Relaxed point defects in Ca3GaN3 (P63/m)

Each is one defect in a periodic cell, named by the atoms that it adds and removes. Nearby atoms may have rearranged, and its site needn't be the most stable one. Unless it was free, the lattice is the bulk crystal's, which may come from another functional.

One N vacancy (Ca36Ga12N35, charge +3), loosely relaxed in r2SCAN:
83
Lattice="0 0 -10.1011 0 -12.394 0 -10.7335 -6.197 0" pbc="T T T"
Ca -9.185 -17.055 -8.843
Ga -10.513 -14.666 -8.837
Ca -6.367 -14.589 -8.841
Ga -3.612 -14.395 -8.839
N -8.786 -14.239 -8.843
N -4.689 -12.866 -8.839
Ca -2.315 -11.955 -8.843
Ca -9.148 -11.905 -8.845
Ca -5.632 -10.64 -8.841
N -7.912 -9.971 -8.839
N -0.85 -9.901 -8.836
Ca -2.913 -8.452 -8.843
Ca -9.945 -8.388 -8.843
Ga -7.112 -8.262 -8.839
N -5.229 -8.098 -8.838
N -8.219 -6.745 -8.841
Ca -5.803 -5.763 -8.845
Ca -2.114 -4.218 -8.842
N -4.385 -3.731 -8.837
N -1.713 -1.86 -8.838
N -9.064 -16.692 -6.36
N -9.721 -11.939 -6.439
N -2.748 -8.57 -6.368
N -1.904 -4.344 -6.383
Ga -0.021 -4.145 -6.384
N -6.374 -14.806 -6.327
Ca -8.661 -14.163 -6.269
Ca -4.908 -12.812 -6.297
N -2.484 -11.85 -6.331
N -5.459 -10.458 -6.314
Ga -3.579 -10.305 -6.324
Ca -7.908 -10.208 -6.293
Ca -0.762 -10.207 -6.268
N -9.932 -8.647 -6.331
Ca -5.085 -7.914 -6.301
Ca -8.457 -6.653 -6.284
N -6.083 -5.683 -6.324
Ga -7.167 -4.137 -6.331
Ca -4.356 -4.01 -6.304
Ca -1.503 -1.715 -6.304
Ca -1.337 -6.631 -6.122
Ca -9.217 -16.864 -3.791
Ca -6.397 -14.585 -3.791
Ga -10.731 -14.477 -3.788
Ga -3.593 -14.449 -3.787
N -8.859 -14.273 -3.788
N -4.669 -12.898 -3.788
Ca -2.291 -11.957 -3.792
Ca -9.435 -11.945 -3.791
Ca -5.646 -10.648 -3.79
N -7.972 -10.002 -3.788
N -0.813 -9.976 -3.786
Ca -9.984 -8.403 -3.792
Ca -2.855 -8.421 -3.792
Ga -7.156 -8.274 -3.789
N -5.269 -8.101 -3.787
N -8.257 -6.729 -3.789
N -1.093 -6.706 -3.789
Ca -5.858 -5.757 -3.794
Ca -2.08 -4.381 -3.79
N -4.38 -3.779 -3.786
N -1.698 -1.907 -3.787
Ca -1.341 -6.629 -1.455
N -6.373 -14.809 -1.259
Ca -8.658 -14.161 -1.305
Ca -4.911 -12.81 -1.274
N -5.46 -10.456 -1.268
Ga -3.58 -10.306 -1.256
Ca -7.91 -10.21 -1.282
Ca -0.762 -10.213 -1.305
N -9.932 -8.647 -1.255
Ca -5.081 -7.913 -1.275
Ca -8.459 -6.652 -1.289
N -6.084 -5.685 -1.257
Ca -4.356 -4.014 -1.27
Ca -1.5 -1.713 -1.271
N -9.065 -16.691 -1.224
N -2.488 -11.851 -1.246
N -2.746 -8.572 -1.215
N -1.905 -4.342 -1.199
Ga -7.167 -4.139 -1.25
Ga -0.02 -4.144 -1.2
N -9.721 -11.939 -1.145

One N vacancy (Ca36Ga12N35, charge +1), loosely relaxed in r2SCAN:
83
Lattice="0 0 -10.1011 0 -12.394 0 -10.7335 -6.197 0" pbc="T T T"
Ca -9.241 -16.818 -8.842
Ca -6.401 -14.583 -8.842
Ga -3.612 -14.41 -8.839
N -8.849 -14.321 -8.84
N -4.689 -12.874 -8.84
Ca -9.23 -11.964 -8.844
Ca -2.253 -11.963 -8.843
Ca -5.648 -10.638 -8.84
N -7.937 -9.971 -8.839
N -0.804 -9.962 -8.841
Ca -2.851 -8.462 -8.843
Ca -9.959 -8.361 -8.842
Ga -7.136 -8.252 -8.839
Ga -0.032 -8.2 -8.837
N -5.243 -8.097 -8.839
N -8.23 -6.709 -8.84
Ca -5.842 -5.757 -8.843
Ca -2.102 -4.295 -8.845
N -4.378 -3.754 -8.838
N -1.712 -1.896 -8.839
N -9.661 -11.902 -6.362
N -1.89 -4.346 -6.363
Ga -0.002 -4.143 -6.355
N -9.047 -16.696 -6.307
N -6.361 -14.808 -6.317
Ca -8.678 -14.169 -6.314
Ca -4.898 -12.823 -6.309
N -2.485 -11.873 -6.32
N -5.464 -10.48 -6.312
Ga -3.577 -10.325 -6.312
Ca -7.912 -10.201 -6.301
Ca -0.75 -10.206 -6.323
N -9.94 -8.623 -6.325
N -2.769 -8.596 -6.335
Ca -5.086 -7.933 -6.312
Ca -8.462 -6.633 -6.317
N -6.067 -5.683 -6.318
Ga -7.159 -4.135 -6.314
Ca -4.349 -4.01 -6.308
Ca -1.514 -1.743 -6.307
Ca -1.297 -6.655 -6.189
Ca -9.232 -16.86 -3.79
Ca -6.403 -14.576 -3.791
Ga -10.728 -14.475 -3.787
Ga -3.588 -14.455 -3.788
N -8.851 -14.288 -3.788
N -4.666 -12.902 -3.789
Ca -9.414 -11.963 -3.794
Ca -2.266 -11.962 -3.792
Ca -5.647 -10.648 -3.79
N -7.962 -9.991 -3.788
N -0.816 -9.977 -3.788
Ca -9.968 -8.384 -3.792
Ca -2.832 -8.398 -3.792
Ga -7.153 -8.268 -3.788
N -5.264 -8.104 -3.788
N -8.242 -6.719 -3.789
N -1.089 -6.712 -3.784
Ca -5.846 -5.767 -3.792
Ca -2.072 -4.417 -3.793
N -4.373 -3.786 -3.787
N -1.693 -1.917 -3.788
Ca -1.299 -6.652 -1.377
N -9.047 -16.695 -1.274
N -6.36 -14.809 -1.267
Ca -8.676 -14.167 -1.262
Ca -4.901 -12.822 -1.265
N -2.486 -11.875 -1.262
N -5.463 -10.479 -1.27
Ga -3.576 -10.326 -1.268
Ca -7.911 -10.203 -1.273
Ca -0.751 -10.211 -1.252
N -9.938 -8.623 -1.257
Ca -5.086 -7.933 -1.266
Ca -8.464 -6.63 -1.258
N -6.068 -5.684 -1.262
Ga -7.159 -4.135 -1.266
Ca -4.35 -4.012 -1.268
Ca -1.51 -1.74 -1.266
N -9.662 -11.902 -1.224
N -2.769 -8.596 -1.245
N -1.891 -4.342 -1.224
Ga -0.002 -4.141 -1.228

One N vacancy (Ca36Ga12N35, charge -1), loosely relaxed in r2SCAN:
83
Lattice="0 0 -10.1011 0 -12.394 0 -10.7335 -6.197 0" pbc="T T T"
Ca -9.24 -16.831 -8.845
Ca -6.424 -14.567 -8.844
N -8.852 -14.371 -8.843
Ga -3.638 -14.406 -8.839
N -4.718 -12.861 -8.841
Ca -2.275 -11.958 -8.843
Ca -9.273 -11.905 -8.837
Ca -5.622 -10.62 -8.844
N -7.872 -9.972 -8.84
N -0.798 -9.995 -8.839
Ca -9.988 -8.399 -8.847
Ca -2.828 -8.448 -8.839
Ga -7.121 -8.245 -8.84
Ga -0.03 -8.211 -8.821
N -5.215 -8.077 -8.838
N -8.203 -6.698 -8.838
Ca -5.835 -5.751 -8.84
Ca -2.082 -4.291 -8.84
N -4.428 -3.736 -8.838
N -1.754 -1.859 -8.838
Ga -0.002 -4.163 -6.611
N -9.051 -16.703 -6.301
N -6.364 -14.805 -6.31
Ca -8.675 -14.15 -6.324
Ca -4.917 -12.815 -6.315
N -9.628 -11.92 -6.313
N -2.493 -11.878 -6.31
N -5.457 -10.469 -6.303
Ga -3.571 -10.322 -6.306
Ca -7.927 -10.216 -6.291
Ca -0.748 -10.224 -6.333
N -9.93 -8.622 -6.334
N -2.757 -8.595 -6.332
Ca -5.07 -7.922 -6.315
Ca -8.486 -6.643 -6.329
N -6.068 -5.685 -6.313
N -1.919 -4.332 -6.335
Ga -7.162 -4.135 -6.312
Ca -4.339 -4.022 -6.316
Ca -1.491 -1.761 -6.298
Ca -1.286 -6.62 -6.196
Ca -9.239 -16.874 -3.793
Ca -6.413 -14.563 -3.791
Ga -10.727 -14.483 -3.794
Ga -3.594 -14.453 -3.792
N -8.853 -14.306 -3.791
N -4.674 -12.897 -3.79
Ca -9.421 -11.958 -3.788
Ca -2.262 -11.967 -3.791
Ca -5.649 -10.642 -3.793
N -7.943 -9.984 -3.789
N -0.819 -9.986 -3.79
Ca -9.968 -8.423 -3.787
Ca -2.828 -8.393 -3.79
Ga -7.148 -8.259 -3.791
N -5.256 -8.093 -3.788
N -8.248 -6.722 -3.793
N -1.092 -6.725 -3.793
Ca -5.839 -5.762 -3.792
Ca -2.056 -4.402 -3.786
N -4.386 -3.779 -3.792
N -1.701 -1.902 -3.791
Ca -1.279 -6.62 -1.387
N -9.049 -16.708 -1.283
N -6.366 -14.806 -1.278
Ca -8.681 -14.155 -1.251
Ca -4.91 -12.819 -1.267
N -9.629 -11.927 -1.264
N -2.488 -11.876 -1.274
N -5.455 -10.471 -1.28
Ga -3.57 -10.321 -1.271
Ca -7.933 -10.209 -1.288
N -9.936 -8.62 -1.259
Ca -5.075 -7.925 -1.261
N -6.065 -5.686 -1.27
Ga -7.161 -4.138 -1.271
Ca -4.338 -4.018 -1.258
Ca -1.497 -1.771 -1.28
Ca -0.747 -10.219 -1.244
N -2.757 -8.593 -1.249
Ca -8.479 -6.648 -1.25
N -1.924 -4.343 -1.244
Ga -0.004 -4.168 -0.924

One Ca vacancy (Ca35Ga12N36, charge -2), relaxed in r2SCAN:
83
Lattice="0 0 -10.1011 0 -12.394 0 -10.7335 -6.197 0" pbc="T T T"
Ga -10.622 -14.582 -8.838
Ca -6.452 -14.602 -8.84
N -8.798 -14.142 -8.837
N -4.662 -12.918 -8.839
Ca -9.487 -11.959 -8.842
Ca -2.24 -11.964 -8.844
Ca -5.613 -10.684 -8.84
N -7.922 -10.076 -8.837
N -0.929 -9.949 -8.835
Ca -9.954 -8.411 -8.84
Ga -7.111 -8.362 -8.837
Ca -2.764 -8.366 -8.841
N -5.23 -8.132 -8.837
N -8.198 -6.865 -8.837
N -1.042 -6.734 -8.839
Ca -5.974 -5.777 -8.842
Ca -2.085 -4.471 -8.84
N -4.39 -3.805 -8.838
Ga -3.593 -2.084 -8.838
N -1.7 -1.922 -8.837
Ca -0.668 -10.257 -6.412
Ca -8.531 -6.542 -6.434
Ga -7.18 -16.495 -6.312
N -6.325 -14.791 -6.315
Ca -8.647 -14.131 -6.326
Ca -4.884 -12.817 -6.312
N -9.663 -11.864 -6.286
N -2.476 -11.891 -6.317
N -5.445 -10.493 -6.305
Ga -3.543 -10.318 -6.312
Ca -7.92 -10.224 -6.321
N -9.95 -8.602 -6.321
N -2.777 -8.592 -6.295
Ca -5.079 -7.938 -6.323
Ca -1.298 -6.64 -6.329
N -6.101 -5.675 -6.332
N -1.908 -4.296 -6.314
Ga -0.016 -4.126 -6.305
Ca -4.369 -4.039 -6.329
Ca -1.517 -1.756 -6.318
N -9.03 -16.614 -6.15
Ca -9.252 -16.855 -3.792
Ca -6.418 -14.559 -3.789
Ga -10.73 -14.456 -3.787
Ga -3.585 -14.458 -3.787
N -8.847 -14.227 -3.787
N -4.661 -12.898 -3.788
Ca -9.444 -11.947 -3.791
Ca -2.24 -11.94 -3.793
Ca -5.645 -10.627 -3.79
N -7.955 -9.979 -3.786
N -0.826 -9.963 -3.786
Ca -9.965 -8.357 -3.791
Ca -2.804 -8.37 -3.79
Ga -7.167 -8.252 -3.787
N -5.276 -8.083 -3.786
N -8.256 -6.713 -3.79
N -1.095 -6.698 -3.789
Ca -5.903 -5.756 -3.793
Ca -2.092 -4.459 -3.79
N -4.395 -3.782 -3.786
N -1.694 -1.902 -3.786
N -9.033 -16.615 -1.434
Ga -7.182 -16.497 -1.268
N -6.329 -14.793 -1.264
Ca -8.65 -14.131 -1.252
Ca -4.885 -12.819 -1.259
N -9.662 -11.862 -1.291
N -2.477 -11.891 -1.264
N -5.445 -10.494 -1.275
Ga -3.544 -10.318 -1.268
Ca -7.919 -10.223 -1.253
N -9.949 -8.601 -1.26
N -2.776 -8.592 -1.287
N -1.908 -4.295 -1.266
Ga -0.016 -4.124 -1.274
Ca -1.516 -1.755 -1.253
Ca -0.669 -10.257 -1.159
Ca -5.078 -7.939 -1.25
Ca -1.298 -6.639 -1.243
N -6.103 -5.677 -1.247
Ca -4.371 -4.04 -1.246
Ca -8.533 -6.539 -1.133

One Ga vacancy (Ca36Ga11N36, charge -3), loosely relaxed in r2SCAN:
83
Lattice="0 0 -10.1011 0 -12.394 0 -10.7335 -6.197 0" pbc="T T T"
Ca -9.362 -16.476 -8.841
Ca -6.335 -14.557 -8.841
N -8.556 -14.252 -8.837
N -4.64 -12.886 -8.84
Ca -9.676 -12.261 -8.843
Ca -2.286 -12.023 -8.844
Ca -5.641 -10.632 -8.84
N -0.912 -10.25 -8.837
N -7.958 -9.976 -8.837
Ca -9.965 -8.387 -8.841
Ca -2.436 -8.443 -8.841
Ga -7.155 -8.262 -8.838
N -5.271 -8.099 -8.838
N -8.238 -6.709 -8.839
N -1.269 -6.477 -8.839
Ca -5.86 -5.763 -8.843
Ca -2.117 -4.402 -8.841
N -4.412 -3.769 -8.837
Ga -3.578 -2.064 -8.838
N -1.685 -1.932 -8.838
Ca -8.642 -14.126 -6.41
Ca -7.939 -10.254 -6.372
Ca -0.757 -10.239 -6.412
Ca -5.041 -7.947 -6.373
Ca -8.488 -6.59 -6.372
Ca -1.335 -6.62 -6.411
N -9.039 -16.661 -6.295
Ga -7.155 -16.508 -6.319
N -6.298 -14.819 -6.265
Ca -4.894 -12.817 -6.306
N -9.675 -11.891 -6.294
N -2.528 -11.923 -6.264
N -5.466 -10.486 -6.314
Ga -3.565 -10.338 -6.319
N -9.925 -8.615 -6.315
N -2.755 -8.63 -6.295
N -6.076 -5.687 -6.315
N -1.906 -4.242 -6.264
Ga -0.015 -4.138 -6.319
Ca -4.342 -4.029 -6.307
Ca -1.495 -1.746 -6.307
Ca -9.237 -16.819 -3.791
Ca -6.414 -14.567 -3.792
N -8.844 -14.289 -3.788
N -4.679 -12.909 -3.789
Ca -9.439 -11.98 -3.792
Ca -2.256 -11.947 -3.793
Ca -5.652 -10.631 -3.79
N -7.958 -9.983 -3.787
N -0.799 -9.984 -3.786
Ca -9.96 -8.38 -3.79
Ca -2.793 -8.379 -3.791
Ga -7.155 -8.262 -3.788
Ga 0 -8.262 -3.788
N -5.264 -8.095 -3.787
N -8.246 -6.708 -3.789
N -1.092 -6.71 -3.789
Ca -5.858 -5.773 -3.792
Ca -2.068 -4.465 -3.792
N -4.372 -3.793 -3.787
Ga -3.578 -2.065 -3.788
N -1.685 -1.886 -3.788
N -9.04 -16.661 -1.286
Ga -7.156 -16.508 -1.261
N -6.299 -14.819 -1.319
Ca -4.894 -12.818 -1.267
N -9.675 -11.89 -1.285
N -2.528 -11.923 -1.318
N -5.466 -10.486 -1.266
Ga -3.565 -10.338 -1.262
N -9.925 -8.615 -1.267
N -2.755 -8.629 -1.286
N -6.077 -5.686 -1.265
N -1.906 -4.242 -1.319
Ga -0.016 -4.138 -1.262
Ca -4.342 -4.028 -1.268
Ca -1.495 -1.747 -1.268
Ca -8.643 -14.127 -1.165
Ca -7.938 -10.253 -1.202
Ca -0.758 -10.239 -1.164
Ca -5.042 -7.947 -1.203
Ca -8.488 -6.59 -1.201
Ca -1.334 -6.62 -1.161

One interstitial Ca atom (Ca37Ga12N36, charge +2), relaxed in r2SCAN:
85
Lattice="0 0 -10.1011 0 -12.394 0 -10.7335 -6.197 0" pbc="T T T"
Ga -3.599 -14.465 -8.879
Ga -10.732 -14.439 -8.878
N -0.817 -9.952 -8.876
Ca -2.826 -8.355 -8.88
Ga -7.143 -8.276 -8.88
N -8.215 -6.712 -8.879
Ca -5.828 -5.769 -8.883
Ca -2.089 -4.462 -8.881
N -1.709 -1.924 -8.877
Ca -9.249 -16.86 -8.834
Ca -6.409 -14.58 -8.825
N -8.847 -14.297 -8.787
N -4.663 -12.904 -8.788
Ca -2.243 -11.967 -8.838
Ca -9.429 -11.947 -8.827
Ca -5.639 -10.649 -8.825
N -7.963 -9.978 -8.786
Ca -9.984 -8.349 -8.835
N -5.258 -8.107 -8.848
N -1.087 -6.693 -8.85
N -4.398 -3.787 -8.848
Ca -0.803 -9.974 -6.422
Ca -8.236 -6.715 -6.425
Ca -1.701 -1.906 -6.423
N -9.105 -16.863 -6.263
Ga -7.209 -16.552 -6.306
N -6.407 -14.838 -6.299
Ca -8.668 -14.099 -6.304
Ca -4.926 -12.851 -6.301
N -9.651 -11.82 -6.297
N -2.316 -11.848 -6.263
N -5.417 -10.522 -6.3
Ga -3.532 -10.359 -6.306
Ca -7.878 -10.235 -6.302
N -2.779 -8.604 -6.322
N -10.057 -8.471 -6.264
Ca -5.056 -7.963 -6.336
Ca -1.309 -6.594 -6.334
N -6.064 -5.686 -6.321
N -1.896 -4.301 -6.323
Ga -0.001 -4.072 -6.307
Ca -4.371 -4.034 -6.336
Ca -10.732 -6.206 -5.046
Ca -6.367 -14.554 -3.772
N -8.843 -14.288 -3.786
N -4.674 -12.903 -3.785
Ca -9.429 -11.997 -3.773
Ca -5.683 -10.626 -3.772
N -0.683 -10.118 -3.843
N -7.958 -9.986 -3.786
Ca -2.86 -8.354 -3.806
Ga -0.005 -8.32 -3.801
Ga -7.208 -8.229 -3.803
N -5.323 -8.066 -3.808
N -1.087 -6.769 -3.809
N -8.431 -6.745 -3.847
Ca -5.809 -5.737 -3.806
Ca -2.072 -4.493 -3.805
N -4.331 -3.75 -3.808
Ga -3.527 -2.037 -3.801
N -1.631 -1.725 -3.843
Ca -9.038 -16.68 -3.686
Ca -2.503 -11.873 -3.687
Ca -9.933 -8.625 -3.682
N -6.342 -14.802 -1.259
N -9.652 -11.896 -1.257
N -5.481 -10.483 -1.259
Ca -0.755 -10.239 -1.272
N -2.776 -8.612 -1.321
Ca -5.101 -7.94 -1.282
Ca -8.495 -6.623 -1.272
Ca -1.31 -6.644 -1.28
N -6.075 -5.686 -1.321
N -1.891 -4.293 -1.322
Ca -4.33 -4.009 -1.282
Ca -1.492 -1.729 -1.272
N -9.03 -16.667 -1.231
Ca -8.652 -14.129 -1.227
Ca -4.91 -12.821 -1.225
N -2.523 -11.877 -1.231
Ga -3.595 -10.314 -1.229
Ca -7.913 -10.232 -1.226
N -9.922 -8.638 -1.231
Ga -0.008 -4.15 -1.228
Ga -7.141 -4.125 -1.23

One interstitial Ga atom (Ca36Ga13N36, charge +3), loosely relaxed in r2SCAN:
85
Lattice="0 0 -10.1011 0 -12.394 0 -10.7335 -6.197 0" pbc="T T T"
Ca -9.649 -11.892 -8.971
Ca -5.449 -10.495 -9.011
N -7.874 -10.104 -8.874
Ca -9.25 -16.855 -8.79
Ca -6.414 -14.64 -8.846
Ga -3.63 -14.41 -8.792
N -4.763 -12.868 -8.777
Ca -2.271 -11.928 -8.808
N -0.805 -9.936 -8.784
Ca -10.004 -8.395 -8.831
Ca -2.84 -8.353 -8.836
Ga -7.183 -8.329 -8.779
Ga -0.007 -8.229 -8.756
N -5.292 -8.096 -8.827
N -8.283 -6.779 -8.767
Ca -5.883 -5.776 -8.815
Ca -2.148 -4.418 -8.843
N -4.422 -3.745 -8.8
N -1.726 -1.877 -8.768
N -8.856 -14.118 -8.725
N -1.122 -6.674 -8.75
Ca -7.251 -11.831 -7.325
N -9.069 -16.685 -6.281
Ga -7.174 -16.49 -6.289
N -6.449 -14.719 -6.298
N -2.499 -11.887 -6.277
N -5.524 -10.654 -6.33
Ga -3.629 -10.36 -6.296
Ca -0.802 -10.221 -6.268
N -2.892 -8.634 -6.294
Ca -5.207 -7.994 -6.309
Ca -1.571 -6.687 -6.281
Ca -8.451 -6.596 -6.275
N -6.1 -5.653 -6.285
N -1.935 -4.312 -6.302
Ga -0.11 -4.198 -6.339
Ca -4.381 -3.998 -6.295
Ca -1.495 -1.714 -6.264
Ca -8.794 -14.272 -6.214
Ca -4.713 -12.931 -6.219
N -9.333 -11.585 -6.225
N -9.915 -8.682 -6.191
Ga -8.515 -9.893 -5.618
Ca -6.439 -14.549 -3.754
Ca -5.717 -10.663 -3.834
N -0.859 -9.986 -3.757
N -8.056 -9.905 -3.799
Ca -2.882 -8.387 -3.767
Ga -0.065 -8.282 -3.761
N -5.324 -8.108 -3.8
N -1.117 -6.7 -3.845
Ca -5.847 -5.715 -3.77
Ca -2.106 -4.427 -3.75
N -4.408 -3.765 -3.786
N -1.718 -1.89 -3.763
Ca -9.261 -16.832 -3.724
Ga -3.608 -14.45 -3.733
N -8.91 -14.299 -3.738
N -4.684 -12.894 -3.746
Ca -9.503 -12.016 -3.699
Ca -2.306 -11.945 -3.73
Ga -7.183 -8.159 -3.732
N -8.294 -6.664 -3.74
Ca -10.087 -8.228 -3.623
N -9.714 -11.861 -1.277
N -5.492 -10.45 -1.337
Ga -3.596 -10.302 -1.314
Ca -5.109 -7.9 -1.261
Ca -1.373 -6.618 -1.266
Ga -0.06 -4.101 -1.269
N -9.072 -16.663 -1.178
Ga -7.184 -16.509 -1.239
N -6.389 -14.792 -1.247
Ca -8.695 -14.14 -1.214
Ca -4.943 -12.807 -1.25
N -2.531 -11.86 -1.204
Ca -7.937 -10.219 -1.235
Ca -0.781 -10.194 -1.214
N -9.957 -8.599 -1.207
N -2.799 -8.583 -1.249
Ca -8.472 -6.601 -1.177
N -6.105 -5.672 -1.231
N -1.938 -4.273 -1.238
Ca -4.384 -3.993 -1.241
Ca -1.571 -1.718 -1.193

One interstitial Ga atom (Ca36Ga13N36, charge +1), loosely relaxed in r2SCAN:
85
Lattice="0 0 -10.1011 0 -12.394 0 -10.7335 -6.197 0" pbc="T T T"
Ca -6.409 -14.606 -8.861
N -8.857 -14.334 -8.884
N -4.677 -12.938 -8.852
Ca -9.452 -11.998 -8.93
Ca -5.622 -10.674 -8.885
N -7.948 -10.012 -8.895
Ca -2.812 -8.405 -8.858
N -1.089 -6.738 -8.868
Ca -2.076 -4.486 -8.854
Ca -9.239 -16.883 -8.831
Ca -2.27 -11.993 -8.814
N -0.812 -10.016 -8.825
Ca -9.968 -8.39 -8.834
Ga -7.133 -8.298 -8.818
Ga -0.011 -8.3 -8.849
N -5.248 -8.13 -8.844
N -8.209 -6.741 -8.788
Ca -5.814 -5.789 -8.817
N -4.385 -3.816 -8.845
Ga -3.601 -2.099 -8.771
N -1.705 -1.938 -8.745
Ca -7.842 -10.372 -6.465
Ca -8.683 -14.203 -6.358
N -9.642 -11.973 -6.374
N -5.46 -10.517 -6.36
Ga -3.579 -10.359 -6.356
Ga -0.017 -4.26 -6.372
N -9.04 -16.734 -6.327
N -6.366 -14.842 -6.338
Ca -4.916 -12.859 -6.335
N -2.514 -11.924 -6.324
Ca -0.76 -10.283 -6.294
N -9.808 -8.726 -6.291
N -2.773 -8.651 -6.299
Ca -5.083 -7.979 -6.317
Ca -8.449 -6.67 -6.28
Ca -1.35 -6.699 -6.313
N -6.06 -5.722 -6.287
N -1.888 -4.319 -6.333
Ga -7.148 -4.172 -6.331
Ca -4.327 -4.049 -6.297
Ca -1.464 -1.767 -6.241
Ga -9.699 -9.374 -4.356
N -7.893 -10.018 -3.955
Ca -9.14 -16.782 -3.814
Ca -6.437 -14.586 -3.815
N -8.869 -14.38 -3.793
Ga -3.668 -14.448 -3.785
N -4.775 -12.898 -3.803
Ca -9.456 -12.102 -3.787
Ca -2.507 -11.901 -3.81
Ca -5.669 -10.646 -3.831
N -0.769 -10.12 -3.77
Ca -2.848 -8.384 -3.781
Ga -0.034 -8.363 -3.789
Ga -7.183 -8.248 -3.807
N -5.294 -8.114 -3.782
N -8.32 -6.761 -3.773
N -1.086 -6.794 -3.802
Ca -5.812 -5.776 -3.792
Ca -1.964 -4.363 -3.807
N -4.382 -3.794 -3.797
N -1.824 -1.747 -3.76
Ca -10.543 -7.127 -3.041
Ga -10.71 -10.226 -1.462
N -9.044 -16.781 -1.279
N -6.376 -14.831 -1.284
Ca -8.675 -14.167 -1.273
Ca -4.954 -12.843 -1.273
N -2.514 -11.925 -1.256
N -9.633 -11.824 -1.325
N -5.48 -10.498 -1.288
Ga -3.586 -10.357 -1.262
Ca -7.903 -10.213 -1.27
N -2.768 -8.646 -1.281
Ca -5.059 -7.962 -1.261
Ca -1.3 -6.598 -1.284
N -6.053 -5.706 -1.257
N -1.877 -4.275 -1.29
Ga -7.152 -4.152 -1.271
Ca -4.329 -4.058 -1.286
Ca -0.776 -10.248 -1.244
N -10.017 -8.454 -1.168
Ca -8.308 -6.648 -1.122
Ca -1.696 -1.844 -1.071

Ca in place of one Ga atom (Ca37Ga11N36, charge -1), relaxed in r2SCAN:
84
Lattice="0 0 -10.1011 0 -12.394 0 -10.7335 -6.197 0" pbc="T T T"
Ca -10.728 -14.462 -9.491
Ca -9.219 -16.864 -8.78
Ca -6.355 -14.57 -8.825
N -8.617 -14.14 -8.815
N -4.651 -12.897 -8.839
Ca -2.28 -11.998 -8.826
Ca -9.416 -11.948 -8.781
Ca -5.67 -10.669 -8.823
N -0.78 -10.251 -8.815
N -7.971 -9.969 -8.828
Ca -2.833 -8.376 -8.78
Ca -9.98 -8.348 -8.822
Ga -7.154 -8.263 -8.829
N -5.269 -8.116 -8.828
N -8.225 -6.705 -8.829
N -1.326 -6.593 -8.819
Ca -5.816 -5.772 -8.824
Ca -2.092 -4.422 -8.825
N -4.393 -3.78 -8.838
Ga -3.577 -2.067 -8.838
N -1.686 -1.919 -8.837
Ca -8.643 -14.13 -6.401
Ca -0.76 -10.237 -6.402
Ca -1.327 -6.617 -6.402
N -9.017 -16.694 -6.284
N -6.309 -14.83 -6.278
Ca -4.897 -12.834 -6.312
N -9.658 -11.855 -6.282
N -2.532 -11.909 -6.276
N -5.489 -10.495 -6.294
Ga -3.592 -10.347 -6.297
Ca -7.926 -10.204 -6.299
N -9.923 -8.59 -6.294
N -2.792 -8.633 -6.284
Ca -5.089 -7.96 -6.298
Ca -8.45 -6.627 -6.296
N -6.055 -5.703 -6.293
N -1.893 -4.246 -6.277
Ga -7.132 -4.134 -6.297
Ga -0.01 -4.109 -6.297
Ca -4.328 -4.023 -6.312
Ca -1.508 -1.735 -6.313
Ca -9.212 -16.812 -3.799
Ca -6.381 -14.587 -3.818
Ga -10.732 -14.46 -3.752
N -8.838 -14.278 -3.779
N -4.677 -12.913 -3.794
Ca -9.457 -11.967 -3.8
Ca -2.285 -11.967 -3.819
Ca -5.657 -10.656 -3.773
N -7.966 -9.981 -3.76
N -0.787 -9.994 -3.779
Ca -9.975 -8.364 -3.773
Ca -2.796 -8.404 -3.798
Ga -7.154 -8.264 -3.753
N -5.262 -8.107 -3.759
N -8.236 -6.703 -3.76
N -1.105 -6.715 -3.781
Ca -5.833 -5.768 -3.774
Ca -2.064 -4.433 -3.817
N -4.366 -3.794 -3.792
Ga -3.577 -2.066 -3.786
N -1.686 -1.888 -3.792
N -6.279 -14.827 -1.311
Ca -8.493 -14.049 -1.3
Ca -4.879 -12.831 -1.265
N -2.545 -11.936 -1.309
N -5.468 -10.484 -1.251
Ca -0.766 -10.406 -1.301
Ca -1.472 -6.528 -1.297
N -1.909 -4.221 -1.311
Ca -4.34 -4.009 -1.268
Ca -1.514 -1.752 -1.266
N -9.043 -16.626 -1.216
Ga -7.146 -16.511 -1.243
N -9.701 -11.91 -1.215
Ga -3.571 -10.344 -1.244
Ca -7.937 -10.226 -1.237
N -9.923 -8.613 -1.25
N -2.721 -8.644 -1.217
Ca -5.064 -7.959 -1.237
Ca -8.464 -6.605 -1.236
N -6.076 -5.691 -1.249
Ga -0.018 -4.129 -1.245
